Relaxed structures: Fd-3m MgCu2(100) on Fm-3m NaF(100)

2 cells of MgCu2(100) on 5 of NaF(100), with [010] along [01-3]; the film is strained by +3.6% and +3.6% in the plane and −3.3% along its normal. The learned potential PET-MAD placed the film on the substrate, for up to three pairs of terminations. DFT then relaxed up to 6 Å on each side of the interface, with the rest of the substrate held and the rest of the film rigid, and the same atoms of each slab alone.

The interface (28 Cu, 40 F, 14 Mg and 40 Na atoms), relaxed in r2SCAN+rVV10:
122
Lattice="3.2144 6.4288 0 -6.4288 3.2144 0 0 0 43.2" pbc="T T F"
F -6.427 3.213 7.144
F -3.212 3.213 7.144
F 0.002 3.213 7.144
F -3.212 6.427 7.144
F 0.002 6.427 7.144
Na -1.607 1.605 7.18
Na -4.821 4.819 7.18
Na -1.607 4.819 7.18
Na 1.608 4.819 7.18
Na -1.607 8.033 7.18
F -1.6 1.611 9.46
Na -6.423 3.217 9.454
Na -3.209 3.217 9.454
Na 0.006 3.217 9.454
F -4.814 4.825 9.46
F -1.6 4.825 9.46
F 1.615 4.825 9.46
Na -3.209 6.432 9.454
Na 0.006 6.432 9.454
F -1.6 8.04 9.46
F 0 0 11.749
Na -1.607 1.607 11.749
F -3.214 3.214 11.749
F 0 3.214 11.749
Na -4.822 4.822 11.749
Na -1.607 4.822 11.749
Na 1.607 4.822 11.749
F -3.214 6.429 11.749
F 0 6.429 11.749
Na -1.607 8.036 11.749
Na 0 0 14.022
F -1.607 1.607 14.022
Na -3.214 3.214 14.022
Na 0 3.214 14.022
F -4.822 4.822 14.022
F -1.607 4.822 14.022
F 1.607 4.822 14.022
Na -3.214 6.429 14.022
Na 0 6.429 14.022
F -1.607 8.036 14.022
F 0 0 16.295
Na -1.607 1.607 16.295
F -3.214 3.214 16.295
F 0 3.214 16.295
Na -4.822 4.822 16.295
Na -1.607 4.822 16.295
Na 1.607 4.822 16.295
F -3.214 6.429 16.295
F 0 6.429 16.295
Na -1.607 8.036 16.295
F -1.605 1.609 18.579
Na -6.415 3.221 18.606
Na -3.225 3.21 18.606
Na 0.007 3.215 18.565
F -4.816 4.823 18.602
F -1.616 4.815 18.563
F 1.619 4.83 18.563
Na -3.213 6.43 18.587
Na -0.003 6.43 18.564
F -1.61 8.037 18.602
Na -1.603 1.61 20.849
F 0.004 3.217 20.819
Na -1.628 4.824 20.814
Na 1.636 4.824 20.815
F 0.004 6.432 20.817
Na -4.829 4.841 20.93
F -3.21 6.431 20.898
Na -1.593 8.023 20.93
F -6.377 3.209 20.958
F -3.259 3.226 20.957
F -1.603 1.611 23.03
F 1.641 4.736 23
F -1.628 4.915 22.997
Na -0.131 3.327 23.072
Na 0.142 6.321 23.066
Na -3.205 6.435 23.304
Na -3.086 3.264 23.4
Na 3.095 6.391 23.411
F -5.003 4.965 23.597
F -1.407 7.901 23.596
Mg 1.06 2.135 25.541
Mg -1.024 7.524 25.538
Cu -1.226 4.438 26.262
Cu 1.278 5.209 26.262
Cu -3.488 3.617 26.445
Cu -2.895 9.255 26.447
Mg -1.587 1.611 27.023
Mg -3.192 6.433 27.195
Cu 0.424 3.579 27.823
Cu -0.377 6.075 27.819
Cu -5.178 4.431 27.98
Cu -1.2 8.437 27.978
Mg -2.34 4.011 28.798
Mg 2.389 5.642 28.799
Cu -0.395 2.032 29.578
Cu -4.418 6.061 29.606
Cu -1.963 6.806 29.604
Cu 0.443 7.62 29.577
Mg -4.797 3.219 30.431
Mg 0.024 4.827 30.395
Cu -1.984 2.817 31.254
Cu -2.788 5.228 31.254
Cu 2.034 6.835 31.254
Cu -3.591 7.639 31.254
Mg 0.828 2.415 32.068
Mg -0.779 7.237 32.068
Cu -3.588 3.623 32.919
Cu -1.181 4.424 32.919
Cu 1.233 5.23 32.919
Cu -2.789 9.246 32.919
Mg -1.582 1.612 33.709
Mg -3.189 6.433 33.709
Cu 0.423 3.632 34.573
Cu -5.196 4.416 34.573
Cu -0.375 6.023 34.573
Cu -1.184 8.454 34.573
Mg -2.383 4.027 35.461
Mg 2.439 5.634 35.461
Cu -0.447 1.993 36.084
Cu -4.324 6.056 36.084
Cu -2.054 6.815 36.084
Cu 0.497 7.664 36.084

The strained slab of Fd-3m MgCu2(100) alone (28 Cu and 14 Mg atoms), relaxed in r2SCAN+rVV10:
42
Lattice="3.2144 6.4288 0 -6.4288 3.2144 0 0 0 24" pbc="T T F"
Mg 0.837 2.417 6.773
Mg -0.771 7.239 6.773
Cu -3.545 3.636 7.519
Cu -1.209 4.415 7.519
Cu 1.277 5.243 7.519
Cu -2.817 9.237 7.519
Mg -1.574 1.614 8.32
Mg -3.181 6.436 8.32
Cu 0.438 3.616 9.107
Cu -5.192 4.434 9.107
Cu -0.37 6.041 9.107
Cu -1.169 8.437 9.107
Mg -2.377 4.025 9.965
Mg 2.445 5.632 9.965
Cu -0.362 2.018 10.783
Cu -4.392 6.032 10.783
Cu -1.969 6.84 10.783
Cu 0.43 7.639 10.783
Mg -4.787 3.221 11.608
Mg 0.034 4.829 11.608
Cu -1.975 2.82 12.443
Cu -2.779 5.231 12.443
Cu 2.043 6.838 12.443
Cu -3.582 7.641 12.443
Mg 0.837 2.418 13.257
Mg -0.77 7.239 13.257
Cu -3.579 3.625 14.107
Cu -1.172 4.426 14.107
Cu 1.242 5.232 14.107
Cu -2.779 9.248 14.107
Mg -1.573 1.614 14.898
Mg -3.18 6.435 14.898
Cu 0.432 3.635 15.762
Cu -5.187 4.419 15.761
Cu -0.365 6.026 15.761
Cu -1.175 8.456 15.762
Mg -2.373 4.029 16.65
Mg 2.448 5.636 16.65
Cu -0.438 1.996 17.273
Cu -4.315 6.059 17.273
Cu -2.045 6.817 17.273
Cu 0.506 7.666 17.273

The interface (28 Cu, 40 F, 14 Mg and 40 Na atoms), relaxed in r2SCAN+rVV10:
122
Lattice="3.2144 6.4288 0 -6.4288 3.2144 0 0 0 43.2" pbc="T T F"
F -6.427 3.213 7.117
F -3.212 3.213 7.117
F 0.002 3.213 7.117
F -3.212 6.427 7.117
F 0.002 6.427 7.117
Na -1.607 1.605 7.153
Na -4.821 4.819 7.153
Na -1.607 4.819 7.153
Na 1.608 4.819 7.153
Na -1.607 8.033 7.153
F -1.6 1.611 9.433
Na -6.423 3.217 9.427
Na -3.209 3.217 9.427
Na 0.006 3.217 9.427
F -4.814 4.825 9.433
F -1.6 4.825 9.433
F 1.615 4.825 9.433
Na -3.209 6.432 9.427
Na 0.006 6.432 9.427
F -1.6 8.04 9.433
F 0 0 11.722
Na -1.607 1.607 11.722
F -3.214 3.214 11.722
F 0 3.214 11.722
Na -4.822 4.822 11.722
Na -1.607 4.822 11.722
Na 1.607 4.822 11.722
F -3.214 6.429 11.722
F 0 6.429 11.722
Na -1.607 8.036 11.722
Na 0 0 13.995
F -1.607 1.607 13.995
Na -3.214 3.214 13.995
Na 0 3.214 13.995
F -4.822 4.822 13.995
F -1.607 4.822 13.995
F 1.607 4.822 13.995
Na -3.214 6.429 13.995
Na 0 6.429 13.995
F -1.607 8.036 13.995
F 0 0 16.267
Na -1.607 1.607 16.267
F -3.214 3.214 16.267
F 0 3.214 16.267
Na -4.822 4.822 16.267
Na -1.607 4.822 16.267
Na 1.607 4.822 16.267
F -3.214 6.429 16.267
F 0 6.429 16.267
Na -1.607 8.036 16.267
F -1.603 4.825 18.543
F 1.608 4.822 18.538
Na -3.219 6.423 18.547
Na 0.006 6.435 18.547
F -1.609 8.033 18.544
Na 0.001 0.001 18.561
F -1.599 1.61 18.562
Na -3.213 3.214 18.551
Na 0.002 3.214 18.561
F -4.827 4.819 18.561
F -3.212 3.214 20.821
Na -1.615 4.823 20.809
Na 1.61 4.822 20.791
F -3.244 6.449 20.835
F 0.034 6.41 20.834
Na -1.595 8.036 20.81
Na -1.586 1.621 20.866
F 0.03 3.24 20.879
Na -4.838 4.807 20.865
F 3.19 6.404 20.88
F -1.6 4.811 23.001
F -1.607 8.046 23.003
F -1.578 1.553 23.128
Na -3.211 3.215 23.149
F -4.843 4.877 23.124
Na -3.171 6.424 23.12
Na -0.036 6.432 23.119
Na -6.346 3.205 23.288
Na -0.072 3.225 23.279
F 1.607 4.827 23.834
Cu -1.354 1.327 25.579
Cu -5.083 5.13 25.586
Cu -2.819 5.896 25.814
Cu -0.408 7 25.805
Mg 1.602 4.834 25.896
Mg -3.216 3.232 26.455
Cu -0.338 2.85 27.1
Cu -6.104 3.607 27.1
Cu -1.094 5.202 27.198
Cu -2.124 7.689 27.203
Mg -4.086 5.697 28.044
Mg 0.861 7.192 28.039
Cu -4.456 2.856 28.822
Cu -1.982 3.608 28.822
Cu 0.44 4.399 28.811
Cu -3.664 8.489 28.811
Mg -1.611 6.445 29.64
Mg -0.006 1.623 29.659
Cu -2.817 2.026 30.478
Cu -3.621 4.436 30.478
Cu 1.201 6.043 30.478
Cu -4.424 6.847 30.478
Mg -0.81 4.034 31.298
Mg -2.417 8.855 31.298
Cu -1.206 1.224 32.131
Cu -5.231 5.237 32.132
Cu -2.813 6.045 32.131
Cu -0.409 6.845 32.132
Mg -3.219 3.232 32.959
Mg 1.603 4.839 32.959
Cu -0.408 2.829 33.806
Cu -6.036 3.633 33.807
Cu -1.215 5.241 33.807
Cu -2.015 7.65 33.806
Mg -4.026 5.641 34.623
Mg 0.795 7.249 34.623
Cu -4.407 2.839 35.442
Cu -2.034 3.628 35.445
Cu 0.415 4.446 35.442
Cu -3.642 8.45 35.445
Mg -0.01 1.623 36.183
Mg -1.618 6.445 36.183

The strained slab of Fd-3m MgCu2(100) alone (28 Cu and 14 Mg atoms), relaxed in r2SCAN+rVV10:
42
Lattice="3.2144 6.4288 0 -6.4288 3.2144 0 0 0 24" pbc="T T F"
Cu -1.277 1.201 6.749
Cu -5.16 5.264 6.748
Cu -2.884 6.023 6.749
Cu -0.339 6.871 6.748
Mg -3.218 3.233 7.356
Mg 1.604 4.84 7.356
Cu -0.411 2.847 8.251
Cu -6.026 3.619 8.251
Cu -1.204 5.226 8.251
Cu -2.018 7.668 8.251
Mg -4.022 5.643 9.125
Mg 0.799 7.25 9.125
Cu -4.415 2.834 9.894
Cu -2.022 3.631 9.894
Cu 0.406 4.441 9.894
Cu -3.629 8.453 9.894
Mg -0.004 1.625 10.743
Mg -1.612 6.447 10.743
Cu -2.816 2.027 11.566
Cu -3.62 4.438 11.566
Cu 1.202 6.045 11.566
Cu -4.423 6.849 11.566
Mg -0.809 4.035 12.386
Mg -2.416 8.857 12.386
Cu -1.205 1.225 13.219
Cu -5.23 5.239 13.219
Cu -2.812 6.047 13.219
Cu -0.408 6.846 13.219
Mg -3.218 3.233 14.047
Mg 1.604 4.841 14.047
Cu -0.407 2.83 14.894
Cu -6.035 3.635 14.894
Cu -1.214 5.242 14.894
Cu -2.014 7.652 14.894
Mg -4.025 5.643 15.711
Mg 0.796 7.25 15.711
Cu -4.406 2.84 16.53
Cu -2.033 3.63 16.532
Cu 0.416 4.447 16.53
Cu -3.641 8.451 16.532
Mg -0.009 1.625 17.271
Mg -1.617 6.446 17.271
